Relaxed structures: C2/c CaAl4O7(11-1) on C2 BaTi2O5(001)

1 cell of CaAl4O7(11-1) on 2 of BaTi2O5(001), with [1-10] along [010]; the film is strained by +4.5% and −1.6% in the plane and −0.9% along its normal. The learned potential PET-MAD placed the film on the substrate, for up to three pairs of terminations. DFT then relaxed up to 6 Å on each side of the interface, with the rest of the substrate held and the rest of the film rigid, and the same atoms of each slab alone.

The interface (32 Al, 12 Ba, 8 Ca, 116 O and 24 Ti atoms), relaxed in r2SCAN+rVV10:
192
Lattice="7.8344 0 0 -1.9586 8.4463 0 0 0 50.4" pbc="T T F"
Ba 1.951 4.48 7.046
O 0.088 6.235 7.531
O 3.857 6.224 7.535
O -1.925 8.392 7.774
O 1.992 8.394 7.777
O 1.989 1.645 8.042
Ti 0.039 7.973 8.043
Ti 3.971 7.948 8.061
O 5.912 1.587 8.246
Ti 0.007 1.766 8.602
Ti 3.97 1.77 8.596
O 0.098 3.667 8.729
O 3.903 3.66 8.702
Ti -0.162 5.44 9.418
Ti 3.868 5.431 9.44
O 2.045 5.432 9.48
O 5.916 5.418 9.554
O -0.003 7.473 9.727
O 3.978 7.458 9.747
O 0.058 1.427 10.272
O 3.902 1.431 10.268
Ba 1.96 3.046 11.239
Ba 5.88 3.003 11.242
O 3.959 5.238 11.399
O 0.048 5.251 11.39
Ba 1.958 7.477 11.541
Ba 5.886 7.493 11.591
O 1.981 0.64 12.497
O 5.898 0.64 12.497
O 0.031 3.068 13.067
O 3.948 3.068 13.067
Ti -0.088 5.041 13.304
Ti 3.829 5.041 13.304
O 2.018 5.101 13.307
O 5.935 5.101 13.307
O 0.051 6.842 14.026
O 3.968 6.842 14.026
Ti 1.99 0.266 14.186
Ti 5.907 0.266 14.186
O 0.035 0.484 14.479
O 3.952 0.484 14.479
Ti 0.046 2.552 14.794
Ti 3.964 2.552 14.794
O 1.997 2.14 15.034
O 5.914 2.14 15.034
O 0.028 4.328 15.306
O 3.945 4.328 15.306
Ba 1.969 6.32 15.96
Ba 5.886 6.32 15.96
O 0.028 8.312 16.615
O 3.945 8.312 16.615
O 0.038 2.054 16.887
O 3.955 2.054 16.887
Ti 2.005 1.642 17.126
Ti 5.922 1.642 17.126
O 1.993 3.71 17.441
O 5.91 3.71 17.441
Ti 0.032 3.928 17.735
Ti 3.949 3.928 17.735
O 0.051 5.798 17.895
O 3.968 5.798 17.895
O 2.018 7.539 18.613
O 5.935 7.539 18.613
Ti -0.088 7.599 18.616
Ti 3.829 7.599 18.616
O 1.989 1.126 18.853
O 5.906 1.126 18.853
O 0.01 3.547 19.418
O 3.958 3.534 19.419
Ba 2.006 5.094 20.361
Ba 5.839 5.161 20.371
O 3.989 7.332 20.514
O 0.034 7.399 20.487
Ba 3.932 1.181 20.685
Ba -0.012 1.222 20.76
O 2.03 2.75 21.758
O 5.883 2.947 21.998
O 0.015 5.142 22.019
O 2.015 7.175 22.289
Ti -0.061 7.202 22.394
O 5.944 7.194 22.435
O 4.01 5.191 22.477
Ti 3.778 7.188 22.465
O 1.968 0.516 23.047
O 5.919 0.57 23.047
Ti 2.124 2.325 23.439
Ti 5.798 2.299 23.577
Ti 0.133 4.7 23.704
O -0.038 2.693 23.917
O 3.939 2.695 23.94
O 1.932 4.286 23.976
Ti 3.805 4.753 24.196
O 0.069 6.367 24.206
O 3.805 6.675 24.439
O 5.716 4.45 24.875
Ba -1.747 7.862 25.096
O 1.755 1.8 25.626
Al 0.192 2.508 25.685
O 1.445 7.948 25.818
O 6.595 1.608 25.914
Al 2.821 6.959 25.911
O 2.769 5.228 26.227
O 0.064 4.035 26.525
Al 6.184 4.706 26.618
Al 2.851 0.872 26.67
O -1.306 6.338 27.091
O 3.896 7.661 27.113
Al 5.864 0.938 27.343
Al 1.584 4.594 27.312
O 4.258 1.665 27.385
O 5.089 4.285 27.895
O 1.893 0.29 28.005
O 2.24 3.282 28.255
Al -0.269 7.035 28.294
Al 3.984 3.07 28.419
O 1.098 5.853 28.51
O 6.689 1.294 28.835
Ca 4.57 6.468 28.958
Ca 0.999 1.742 29.589
O -1.196 7.059 29.786
O 4.451 2.483 30.062
Al 1.458 5.19 30.149
Al 5.751 1.226 30.323
O 3.207 4.96 30.255
O 0.466 3.839 30.537
O 3.379 7.991 30.561
Al 4.085 3.792 31.243
O 1.049 6.501 31.328
Al -0.494 7.452 31.323
O 1.882 0.707 31.518
O 6.755 1.842 31.624
Al -0.663 3.543 31.819
O 5.628 4.495 31.814
Al 2.593 7.204 31.899
O 3.319 2.988 32.566
O -1.628 7.174 32.607
Al 2.864 1.327 32.828
O 3.478 6.002 32.839
Al 5.223 5.81 32.985
O 4.132 0.047 33.099
O 0.031 3.808 33.4
Ca 7.593 0.821 33.582
Ca 2.183 4.391 34.122
O 1.911 1.402 34.304
O 5.644 5.165 34.606
Al 2.594 7.847 34.719
Al 6.912 3.885 34.877
O 4.338 7.656 34.867
O 6.458 2.224 35.139
O 1.611 6.484 35.097
Al 5.224 6.454 35.806
O 4.147 0.717 35.891
Al 2.604 1.668 35.886
O 3.021 3.369 36.081
O 0.06 4.504 36.187
Al 0.476 6.206 36.381
O -1.066 7.157 36.376
Al 5.691 1.42 36.462
O 4.459 5.65 37.129
O 1.47 1.39 37.17
O 6.577 0.218 37.401
Al 4.003 3.989 37.39
Al 0.487 0.026 37.548
O 5.272 2.709 37.662
O 1.169 6.407 37.962
Ca 0.927 3.504 38.116
Ca 3.295 7.101 38.733
O 3.1 4.057 38.917
O -1.065 7.768 39.132
Al 5.731 2.158 39.316
O -0.362 1.894 39.416
Al 0.207 6.485 39.434
O 4.762 0.791 39.709
O -0.101 4.8 39.807
Al 0.498 0.634 40.278
O 5.351 3.454 40.531
Al 3.816 4.411 40.485
O 1.228 7.241 40.605
O 4.129 6.118 40.714
O 2.018 1.478 40.77
Al 3.544 0.486 40.919
Al 6.847 4.235 41.225
O 5.663 8.372 41.642
Al 1.545 2.857 41.722
O 2.662 4.118 41.804
Al 5.21 6.71 42.06
O -0.095 2.975 42.151
O 6.496 5.576 42.218
O 4.066 0.517 42.543
Ca 2.228 6.508 42.523
Ca 6.128 0.868 43.006
O 4.131 7.103 43.367

The strained slab of C2/c CaAl4O7(11-1) alone (32 Al, 8 Ca and 56 O atoms), relaxed in r2SCAN+rVV10:
96
Lattice="7.8344 0 0 -1.9586 8.4463 0 0 0 32" pbc="T T F"
O 1.513 8.042 7.085
O 1.917 2.074 7.192
O 6.764 1.352 7.383
Al 0.292 2.283 7.421
O 2.492 5.252 7.598
Al 2.608 6.926 7.667
Al 2.91 0.924 8.025
O -0.027 3.848 8.211
O -1.288 6.412 8.631
Al 6.39 4.755 8.679
Al 5.925 0.853 8.798
O 4.354 1.7 8.797
Al 1.577 4.511 8.816
O 3.694 7.573 8.816
O 2.096 0.346 9.49
O 5.046 4.323 9.581
O 2.273 3.303 9.849
Al -0.232 7.138 9.789
Al 3.994 2.987 9.935
O 1.048 5.814 10.01
O 6.708 1.264 10.329
Ca 4.554 6.539 10.611
Ca 1.039 1.702 11.105
O -1.166 7.172 11.282
O 4.456 2.456 11.591
Al 1.458 5.18 11.659
Al 5.777 1.225 11.831
O 3.2 4.987 11.833
O 0.443 3.837 12.034
O 3.402 7.998 12.107
Al 4.093 3.788 12.768
Al -0.485 7.448 12.848
O 1.057 6.497 12.853
O 1.89 0.703 13.043
O 6.763 1.838 13.149
Al -0.655 3.539 13.343
O 5.637 4.49 13.338
Al 2.601 7.2 13.424
O 3.327 2.984 14.091
O -1.62 7.17 14.132
Al 2.872 1.323 14.352
O 3.487 5.998 14.363
Al 5.232 5.806 14.51
O 4.141 0.043 14.624
O 0.039 3.804 14.925
Ca 7.602 0.817 15.107
Ca 2.192 4.386 15.647
O 1.919 1.398 15.829
O 5.652 5.161 16.13
Al 2.602 7.843 16.244
Al 6.921 3.88 16.402
O 4.347 7.652 16.391
O 1.619 6.48 16.622
O 6.466 2.219 16.664
Al 5.233 6.45 17.33
O 4.155 0.713 17.415
Al 2.613 1.664 17.411
O 3.03 3.365 17.605
O 0.069 4.5 17.711
Al 0.485 6.201 17.906
O -1.058 7.153 17.901
Al 5.699 1.416 17.986
O 1.478 1.385 18.694
O 4.467 5.646 18.653
O 6.585 0.214 18.926
Al 4.012 3.985 18.915
Al 0.496 0.022 19.073
O 5.281 2.705 19.186
O 1.178 6.403 19.486
Ca 0.936 3.5 19.641
Ca 3.303 7.097 20.257
O 3.108 4.053 20.441
O -1.057 7.764 20.656
Al 5.739 2.154 20.841
O -0.354 1.889 20.94
Al 0.216 6.481 20.959
O 4.77 0.787 21.234
O -0.092 4.796 21.332
Al 0.506 0.63 21.803
Al 3.825 4.407 22.01
O 5.36 3.449 22.056
O 1.236 7.236 22.13
O 4.138 6.113 22.238
O 2.026 1.474 22.295
Al 3.553 0.482 22.444
Al -0.979 4.231 22.749
Al 1.554 2.853 23.247
O 5.671 8.367 23.166
O 2.671 4.114 23.329
Al 5.219 6.705 23.584
O -0.087 2.971 23.675
O 6.505 5.572 23.743
Ca 2.236 6.504 24.048
O 4.075 0.513 24.068
Ca 6.136 0.864 24.531
O 4.14 7.099 24.891

The interface (32 Al, 12 Ba, 8 Ca, 116 O and 24 Ti atoms), relaxed in r2SCAN+rVV10:
192
Lattice="7.8344 0 0 -1.9586 8.4463 0 0 0 50.4" pbc="T T F"
Ba 1.951 4.48 7.316
O 0.088 6.235 7.801
O 3.857 6.224 7.805
O -1.925 8.392 8.043
O 1.992 8.394 8.047
O 1.989 1.645 8.311
Ti 3.971 7.948 8.331
Ti 0.039 7.973 8.313
O 5.912 1.587 8.515
Ti 0.007 1.766 8.872
Ti 3.97 1.77 8.865
O 0.098 3.667 8.998
O 3.903 3.66 8.971
Ti -0.162 5.44 9.688
O 2.045 5.432 9.75
Ti 3.868 5.431 9.709
O 5.916 5.418 9.823
O -0.003 7.473 9.997
O 3.978 7.458 10.017
O 0.058 1.427 10.541
O 3.902 1.431 10.537
Ba 1.96 3.046 11.508
Ba 5.88 3.003 11.511
O 3.959 5.238 11.668
O 0.048 5.251 11.66
Ba 1.958 7.477 11.811
Ba 5.886 7.493 11.861
O 1.981 0.64 12.767
O 5.898 0.64 12.767
O 0.031 3.068 13.337
O 3.948 3.068 13.337
Ti -0.088 5.041 13.574
Ti 3.829 5.041 13.574
O 2.018 5.101 13.577
O 5.935 5.101 13.577
O 0.051 6.842 14.295
O 3.968 6.842 14.295
Ti 1.99 0.266 14.456
Ti 5.907 0.266 14.456
O 0.035 0.484 14.749
O 3.952 0.484 14.749
Ti 0.046 2.552 15.064
Ti 3.964 2.552 15.064
O 1.997 2.14 15.303
O 5.914 2.14 15.303
O 0.028 4.328 15.575
O 3.945 4.328 15.575
Ba 1.969 6.32 16.23
Ba 5.886 6.32 16.23
O 0.028 8.312 16.884
O 3.945 8.312 16.884
O 0.038 2.054 17.156
O 3.955 2.054 17.156
Ti 2.005 1.642 17.396
Ti 5.922 1.642 17.396
O 1.993 3.71 17.71
O 5.91 3.71 17.71
Ti 0.032 3.928 18.004
Ti 3.949 3.928 18.004
O 0.051 5.798 18.164
O 3.968 5.798 18.164
O 2.018 7.539 18.883
O 5.935 7.539 18.883
Ti -0.088 7.599 18.886
Ti 3.829 7.599 18.886
O 1.989 1.126 19.123
O 5.906 1.126 19.123
O 0.038 3.547 19.688
O 3.952 3.565 19.7
Ba 1.994 5.077 20.678
Ba 5.931 5.117 20.749
O -0.006 7.308 20.759
O 3.958 7.409 20.797
Ba 0.039 1.167 20.986
Ba 3.924 1.27 21
O 6.011 2.772 22.018
O 1.834 2.779 22.187
O 1.974 7.361 22.546
O 0.159 5.207 22.59
O 3.937 5.258 22.577
Ti 0.172 7.164 22.648
Ti 3.962 7.205 22.688
O 5.836 7.191 22.712
O 2 0.502 23.287
O 5.865 0.584 23.523
Ti 5.911 2.509 23.714
Ti 1.973 2.351 23.859
O 3.981 2.634 24.028
O 6.05 4.419 24.278
Ti 3.922 4.678 24.317
Ti 0.147 4.862 24.396
O -0.008 2.451 24.494
O 2.056 4.235 24.467
O 3.432 6.605 24.633
O 0.297 6.6 24.682
Ca 3.915 0.144 24.861
Ba 5.938 7.938 25.166
O 2.132 1.104 25.884
O 4.345 5.082 26.209
Al -0.352 2.688 26.277
O 5.75 2.657 26.367
Al 3.307 6.489 26.475
O 0.457 4.167 26.557
O 3.594 8.208 26.675
Al 4.871 3.844 27.383
Al 1.605 0.572 27.473
O -0.021 1.411 27.46
O -0.926 7.358 27.615
O 2.152 6.06 27.675
Al 1.661 4.388 27.839
O 3.18 3.381 27.913
Al 6.189 0.781 27.953
O 5.561 4.916 28.605
O 2.701 0.715 28.789
O 5.339 2.057 28.856
Al 5.968 6.612 28.878
Al 3.595 2.135 29.12
O 4.66 7.911 29.169
O 0.981 4.14 29.448
Ca 1.258 7.066 29.631
Ca 6.672 3.592 30.222
O -0.92 6.522 30.37
O 3.196 2.799 30.716
Al 6.258 0.09 30.802
O 4.519 0.324 30.925
Al 1.921 4.066 30.946
O 7.233 1.46 31.177
O 2.386 5.72 31.219
Al 3.619 1.49 31.886
Al 6.239 6.276 31.966
O 4.697 7.227 31.971
O 5.822 4.575 32.161
O 0.949 3.44 32.267
O 2.075 0.787 32.456
Al 0.533 1.738 32.461
Al 3.153 6.524 32.542
O 4.385 2.294 33.209
O -0.461 6.554 33.25
Al 4.84 3.955 33.47
O 2.267 7.726 33.481
Al 0.522 7.918 33.628
O 3.571 5.234 33.742
O -0.161 1.473 34.043
Ca 0.111 4.461 34.225
Ca 5.521 0.891 34.765
O 5.793 3.879 34.947
O 2.06 0.117 35.248
Al 3.152 5.881 35.362
Al 0.792 1.397 35.52
O 1.407 6.072 35.51
O 4.135 7.244 35.74
O 1.246 3.058 35.782
Al 0.521 7.274 36.448
Al 5.099 3.614 36.529
O 3.557 4.565 36.534
O 4.683 1.913 36.723
O 7.644 0.777 36.83
O -1.023 6.571 37.019
Al 5.269 7.523 37.024
Al 2.013 3.862 37.105
O 6.234 3.892 37.812
O 1.287 8.078 37.772
Al 3.7 1.292 38.033
O 1.127 5.063 38.044
Al -0.613 5.264 38.182
O 2.446 2.573 38.306
O 4.552 7.17 38.558
Ca 6.686 1.794 38.823
Ca 2.473 6.554 39.352
O 4.502 1.272 39.584
O -0.936 5.944 39.851
Al 1.96 2.989 39.951
O 0.258 3.304 39.958
Al 5.464 7.126 40.056
O 7.727 0.37 40.334
O 2.75 4.335 40.715
Al -0.581 4.484 40.898
Al 3.794 0.829 41.141
O 5.71 3.737 41.124
O 1.424 7.575 41.071
O 4.426 6.351 41.174
O 2.151 1.758 41.278
Al 4.264 4.696 41.552
Al 0.499 0.972 41.846
Al 0.218 6.931 42.082
O 0.255 5.21 42.276
O 4.833 1.177 42.438
Al 5.648 2.654 42.587
O -0.354 2.318 42.689
O -0.874 8.037 42.726
Ca 1.856 3.566 42.88
O 4.211 3.808 43.094

The strained slab of C2/c CaAl4O7(11-1) alone (32 Al, 8 Ca and 56 O atoms), relaxed in r2SCAN+rVV10:
96
Lattice="7.8344 0 0 -1.9586 8.4463 0 0 0 30.24" pbc="T T F"
O 1.408 1.554 6.531
Ca 3.762 1.787 6.737
O 5.984 3.039 6.938
O 4.538 5.769 6.883
Al -0.021 2.709 7.036
O 0.794 4.186 7.176
O 5.372 0.148 7.348
Al 3.464 6.878 7.553
Al 5.124 4.386 7.766
Al 1.357 0.664 8.07
O 3.474 3.6 8.334
O -0.78 7.457 8.441
O -0.082 1.629 8.507
Al 1.835 4.529 8.472
O 2.248 6.228 8.543
Al 6.206 0.884 8.72
O 2.877 1.023 8.895
O 5.72 4.987 9.285
Al 6.032 6.675 9.566
O 5.364 2.056 9.659
Al 3.665 2.371 9.662
O 4.598 7.861 9.766
O 1.132 4.089 10.033
Ca 1.191 7.248 10.255
Ca 6.78 3.561 10.786
O -0.884 6.633 11.058
O 3.185 2.787 11.313
Al 6.227 0.094 11.435
O 4.481 0.284 11.569
Al 1.938 4.076 11.586
O 7.227 1.461 11.801
O 2.38 5.722 11.843
Al 3.613 1.491 12.51
Al 6.233 6.277 12.59
O 4.69 7.229 12.595
O 5.816 4.576 12.785
O 0.943 3.441 12.891
O 2.069 0.788 13.08
Al 0.526 1.74 13.085
Al 3.146 6.525 13.166
O 4.379 2.295 13.833
O -0.467 6.556 13.874
Al 4.834 3.956 14.094
O 2.26 7.727 14.105
Al 0.515 7.919 14.252
O 3.565 5.236 14.366
O -0.167 1.475 14.667
Ca 0.104 4.462 14.849
Ca 5.515 0.892 15.389
O 5.787 3.881 15.571
O 2.054 0.118 15.872
Al 3.145 5.882 15.986
Al 0.785 1.399 16.144
O 1.4 6.074 16.133
O 1.24 3.06 16.406
O 4.128 7.245 16.364
Al 0.515 7.276 17.072
Al 5.093 3.615 17.153
O 3.551 4.566 17.157
O 4.676 1.914 17.347
O 7.637 0.779 17.453
O -1.029 6.573 17.643
Al 5.263 7.524 17.648
Al 2.007 3.863 17.728
O 6.228 3.893 18.436
O 1.28 8.079 18.395
Al 3.694 1.294 18.657
O 1.121 5.065 18.668
Al -0.62 5.265 18.806
O 2.439 2.575 18.93
O 4.546 7.171 19.182
Ca 6.68 1.795 19.447
Ca 2.466 6.556 19.976
O 4.495 1.273 20.208
O -0.942 5.946 20.475
Al 1.954 2.991 20.575
O 0.252 3.306 20.582
Al 5.457 7.128 20.68
O 7.72 0.372 20.958
O 2.744 4.337 21.339
Al -0.588 4.485 21.522
O 5.703 3.739 21.748
O 1.417 7.576 21.695
Al 3.788 0.83 21.765
O 4.42 6.352 21.798
O 2.144 1.76 21.901
Al 4.258 4.697 22.175
Al 0.492 0.973 22.47
Al 0.212 6.932 22.706
O 0.248 5.212 22.9
O 4.827 1.178 23.062
Al 5.642 2.655 23.211
O -0.36 2.32 23.312
O -0.88 8.039 23.35
Ca 1.85 3.567 23.504
O 4.205 3.809 23.718

The interface (32 Al, 12 Ba, 8 Ca, 116 O and 24 Ti atoms), relaxed in r2SCAN+rVV10:
192
Lattice="7.8344 0 0 -1.9586 8.4463 0 0 0 50.4" pbc="T T F"
Ba 1.951 4.48 7.108
O 0.088 6.235 7.593
O 3.857 6.224 7.597
O -1.925 8.392 7.835
O 1.992 8.394 7.839
O 1.989 1.645 8.104
Ti 3.971 7.948 8.123
Ti 0.039 7.973 8.105
O 5.912 1.587 8.307
Ti 0.007 1.766 8.664
Ti 3.97 1.77 8.658
O 0.098 3.667 8.79
O 3.903 3.66 8.763
Ti -0.162 5.44 9.48
O 2.045 5.432 9.542
Ti 3.868 5.431 9.501
O 5.916 5.418 9.615
O -0.003 7.473 9.789
O 3.978 7.458 9.809
O 0.058 1.427 10.333
O 3.902 1.431 10.33
Ba 1.96 3.046 11.301
Ba 5.88 3.003 11.303
O 3.959 5.238 11.46
O 0.048 5.251 11.452
Ba 1.958 7.477 11.603
Ba 5.886 7.493 11.653
O 1.981 0.64 12.559
O 5.898 0.64 12.559
O 0.031 3.068 13.129
O 3.948 3.068 13.129
Ti -0.088 5.041 13.366
Ti 3.829 5.041 13.366
O 2.018 5.101 13.369
O 5.935 5.101 13.369
O 0.051 6.842 14.087
O 3.968 6.842 14.087
Ti 1.99 0.266 14.248
Ti 5.907 0.266 14.248
O 0.035 0.484 14.541
O 3.952 0.484 14.541
Ti 0.046 2.552 14.856
Ti 3.964 2.552 14.856
O 1.997 2.14 15.096
O 5.914 2.14 15.096
O 0.028 4.328 15.367
O 3.945 4.328 15.367
Ba 1.969 6.32 16.022
Ba 5.886 6.32 16.022
O 0.028 8.312 16.677
O 3.945 8.312 16.677
O 0.038 2.054 16.948
O 3.955 2.054 16.948
Ti 2.005 1.642 17.188
Ti 5.922 1.642 17.188
O 1.993 3.71 17.503
O 5.91 3.71 17.503
Ti 0.032 3.928 17.796
Ti 3.949 3.928 17.796
O 0.051 5.798 17.957
O 3.968 5.798 17.957
O 2.018 7.539 18.675
O 5.935 7.539 18.675
Ti -0.088 7.599 18.678
Ti 3.829 7.599 18.678
O 1.989 1.126 18.915
O 5.906 1.126 18.915
O 0.009 3.569 19.483
O 3.95 3.555 19.479
Ba 1.988 5.119 20.436
Ba 5.849 5.107 20.551
O 3.973 7.317 20.583
O 0.059 7.459 20.607
Ba -0.081 1.213 20.783
Ba 3.991 1.199 20.753
O 1.996 2.705 21.621
O 5.852 2.836 21.862
O 3.87 5.159 22.383
O 0.071 5.291 22.383
Ti -0.005 7.257 22.425
O 2.001 7.198 22.485
O 6.021 7.188 22.544
Ti 3.784 7.139 22.581
O 5.953 0.527 23.041
Ti 1.995 2.41 23.303
O 2.018 0.518 23.351
Ti 5.795 2.376 23.564
O 0.08 2.582 23.764
O 3.875 2.566 23.884
Ti 0.039 4.559 24
O 1.963 4.182 24.158
Ti 3.821 4.675 24.154
O 5.941 4.316 24.286
O 4.092 6.455 24.534
Ba 7.761 0.045 24.878
O 0.287 6.028 25.084
O 5.899 1.817 25.538
O 3.8 4.261 26.226
Ca 3.785 1.783 26.277
Ca 5.698 5.492 26.292
Al 0.943 6.67 26.629
O 2.091 7.935 27.006
Al 6.623 2.232 27.071
O -0.674 7.205 27.064
O 0.248 1.312 27.165
O 6.871 3.936 27.316
Al 3.015 4.344 27.791
O 1.461 5.31 27.75
Al -1.491 8.325 28.107
O 5.437 1.563 28.221
O 2.678 2.674 28.213
O 4.778 7.442 28.396
Al 3.146 8.276 28.385
Al -0.012 4.67 28.553
O 4.192 4.788 29.022
Al 1.666 2.114 29.516
O -0.921 5.878 29.458
O 1.176 0.441 29.559
Al 5.161 6.101 29.582
O 0.392 3.39 29.726
O 2.517 7.977 29.995
Ca 4.724 2.648 30.169
Ca 0.394 7.425 30.824
O 2.645 2.152 30.981
O 4.736 6.687 31.225
Al -0.048 4.005 31.339
O 6.041 4.196 31.486
Al 3.468 7.968 31.497
O 0.935 5.368 31.717
O 5.881 1.182 31.758
Al 5.155 5.398 32.425
Al 1.899 1.738 32.505
O 0.357 2.689 32.51
O 1.482 0.037 32.7
O 2.485 7.348 32.806
O 3.611 4.695 32.996
Al 2.069 5.647 33.001
Al 6.647 1.986 33.081
O 5.921 6.202 33.748
O 3.034 2.016 33.789
O 5.761 3.188 34.02
Al -1.458 7.863 34.009
Al 4.017 3.38 34.167
O 7.066 0.696 34.281
O 1.375 5.382 34.582
Ca 1.647 8.369 34.764
Ca -0.777 4.799 35.304
O -0.505 7.788 35.486
O 3.596 4.025 35.788
Al 6.646 1.343 35.901
O 4.902 1.534 36.049
Al 2.328 5.305 36.059
O -0.205 2.706 36.279
O 2.783 6.966 36.321
Al 4.016 2.736 36.988
O 7.052 0.027 37.073
Al -1.199 7.522 37.068
O 6.219 5.821 37.263
O 1.346 4.686 37.369
O 2.472 2.033 37.558
Al 0.929 2.984 37.563
Al 3.549 7.77 37.644
O 4.781 3.54 38.311
O -0.108 7.826 38.381
O 4.614 0.529 38.574
Al 5.226 5.207 38.577
Al 2.871 0.718 38.756
O 3.914 6.444 38.82
O 0.245 2.711 39.128
Ca 0.482 5.686 39.291
Ca 5.966 2.079 39.807
O 6.162 5.243 40.077
O 2.462 1.357 40.406
Al 3.445 6.976 40.472
O 1.722 7.294 40.548
Al 1.18 2.677 40.622
O 4.489 8.31 40.841
O 1.535 4.338 40.912
Al 2.983 0.044 41.596
O 5.102 3.117 41.6
Al 5.381 4.84 41.611
O 3.805 5.689 41.615
Al -0.038 0.297 41.739
O 0.11 1.958 41.773
O -0.583 7.83 42.201
Al 2.353 4.912 42.371
Al 4.012 2.465 42.743
O 3.906 0.787 42.81
O 6.213 5.337 43.033
Al -0.262 6.279 43.012
O 1.375 6.08 43.202
O 2.883 3.565 43.306

The strained slab of C2/c CaAl4O7(11-1) alone (32 Al, 8 Ca and 56 O atoms), relaxed in r2SCAN+rVV10:
96
Lattice="7.8344 0 0 -1.9586 8.4463 0 0 0 32" pbc="T T F"
O 5.554 2.608 7.099
Ca 5.599 4.815 7.417
O 3.555 4.48 7.937
Ca 3.654 2.047 7.958
O 0.088 1.134 8.268
O -0.632 6.973 8.337
Al 6.624 2.248 8.419
O 2.133 8.099 8.678
O -0.766 3.913 8.823
Al 0.995 6.864 8.803
Al -1.529 8.229 9.248
Al 3.015 4.467 9.555
O 1.476 5.444 9.687
O 5.547 1.662 9.769
O 2.648 2.776 9.871
O 4.817 7.448 9.952
Al 3.284 8.4 9.996
Al -0.045 4.608 10.188
O 1.322 0.335 10.671
O 4.218 4.779 10.776
Al 1.63 2.02 11.042
O -0.895 5.874 11.051
Al 5.198 6.144 11.153
O 0.353 3.299 11.34
O 2.562 8.033 11.559
Ca 4.718 2.647 11.751
Ca 0.388 7.481 12.356
O 2.593 1.945 12.515
O 4.739 6.688 12.813
Al -0.045 4.005 12.927
O 6.044 4.197 13.074
Al 3.471 7.968 13.085
O 5.884 1.183 13.347
O 0.938 5.368 13.305
Al 5.159 5.399 14.013
Al 1.903 1.738 14.093
O 0.36 2.69 14.098
O 1.486 0.037 14.288
O 2.488 7.348 14.394
O 3.615 4.696 14.584
Al 2.072 5.647 14.588
Al 6.651 1.986 14.669
O 5.924 6.202 15.336
O 3.037 2.017 15.377
O 5.765 3.188 15.608
Al -1.455 7.864 15.597
Al 4.02 3.38 15.755
O 7.069 0.697 15.869
O 1.378 5.382 16.17
Ca 1.65 8.369 16.352
Ca -0.774 4.8 16.892
O -0.502 7.788 17.074
O 3.599 4.026 17.376
Al 6.649 1.343 17.489
O 4.905 1.535 17.637
Al 2.331 5.306 17.647
O -0.202 2.706 17.867
O 2.786 6.967 17.909
Al 4.019 2.736 18.576
O 7.055 0.027 18.661
Al -1.196 7.522 18.656
O 6.222 5.821 18.851
O 1.349 4.686 18.957
O 2.475 2.034 19.146
Al 0.932 2.985 19.151
Al 3.552 7.77 19.232
O 4.785 3.54 19.899
O -0.105 7.826 19.969
O 4.617 0.53 20.162
Al 5.229 5.208 20.165
Al 2.874 0.719 20.344
O 3.917 6.445 20.408
O 0.248 2.712 20.716
Ca 0.485 5.687 20.88
Ca 5.969 2.08 21.395
O 6.165 5.244 21.665
O 2.465 1.357 21.994
Al 3.448 6.976 22.061
O 1.725 7.294 22.137
Al 1.183 2.678 22.21
O 4.492 8.31 22.43
O 1.538 4.339 22.5
Al 2.986 0.045 23.184
O 5.105 3.118 23.188
Al 5.385 4.841 23.199
O 3.808 5.689 23.203
Al -0.035 0.297 23.327
O 0.114 1.959 23.361
O -0.58 7.831 23.789
Al 2.356 4.913 23.959
Al 4.015 2.465 24.331
O 3.909 0.788 24.398
O 6.216 5.338 24.621
Al -0.259 6.279 24.6
O 1.378 6.081 24.79
O 2.886 3.565 24.894
